Relaxed structures: Fm-3m Au(110) on Pm-3m YbHg(110)

3 cells of Au(110) on 2 of YbHg(110), with [1-1-2] along [1-10]; the film is strained by +2.1% and +2.1% in the plane and −2.5% along its normal. The learned potential PET-MAD placed the film on the substrate, for up to three pairs of terminations. DFT then relaxed up to 6 Å on each side of the interface, with the rest of the substrate held and the rest of the film rigid, and the same atoms of each slab alone.

The interface (Au24Hg10Yb10), relaxed in r2SCAN+rVV10:
44
Lattice="0 5.1437 0 -7.2743 0 0 0 0 35.84" pbc="T T F"
Yb -3.637 0.004 6.513
Yb 0 0.004 6.513
Hg -5.459 2.576 6.714
Hg -1.822 2.576 6.714
Hg -5.453 0.004 9.19
Hg -1.816 0.004 9.19
Yb -3.639 2.573 9.329
Yb -0.001 2.573 9.329
Yb -3.637 0 11.973
Yb 0 0 11.973
Hg -5.456 2.572 11.973
Hg -1.819 2.572 11.973
Yb -7.269 2.581 14.508
Hg -5.363 0.002 14.563
Hg -1.907 0.017 14.572
Yb -3.637 2.581 14.621
Yb -7.263 0.017 16.97
Hg -5.542 2.562 17.121
Hg -1.716 2.621 17.098
Yb -3.618 0.028 17.631
Au -3.614 2.606 19.237
Au -1.25 0.897 19.359
Au -5.971 4.334 19.36
Au -6.035 1.74 20.638
Au -1.184 3.491 20.632
Au -3.607 0.039 20.745
Au -3.604 2.615 22.117
Au -1.169 0.926 22.159
Au -6.04 4.309 22.16
Au -6.022 1.76 23.517
Au -1.184 3.477 23.515
Au -3.602 0.046 23.55
Au -1.177 0.903 24.969
Au -3.602 2.618 24.969
Au -6.026 4.332 24.969
Au -3.601 0.045 26.325
Au -6.026 1.759 26.325
Au -1.176 3.474 26.325
Au -1.175 0.899 27.919
Au -3.599 2.613 27.919
Au -6.024 4.328 27.919
Au -3.597 0.041 29.086
Au -6.022 1.756 29.086
Au -1.172 3.47 29.086

The strained slab of Fm-3m Au(110) alone (Au24), relaxed in r2SCAN+rVV10:
24
Lattice="0 5.1437 0 -7.2743 0 0 0 0 23.04" pbc="T T F"
Au -1.159 0.918 6.679
Au -3.584 2.632 6.679
Au -6.009 4.347 6.679
Au -3.585 0.061 7.857
Au -6.01 1.775 7.857
Au -1.16 3.49 7.857
Au -1.164 0.918 9.445
Au -3.589 2.633 9.445
Au -6.013 4.348 9.445
Au -3.589 0.061 10.771
Au -6.014 1.776 10.771
Au -1.164 3.49 10.771
Au -1.164 0.919 12.251
Au -3.589 2.633 12.251
Au -6.014 4.348 12.251
Au -3.588 0.06 13.607
Au -6.013 1.775 13.607
Au -1.164 3.489 13.607
Au -1.162 0.914 15.2
Au -3.587 2.629 15.2
Au -6.011 4.344 15.2
Au -3.584 0.057 16.368
Au -6.009 1.771 16.368
Au -1.16 3.486 16.368
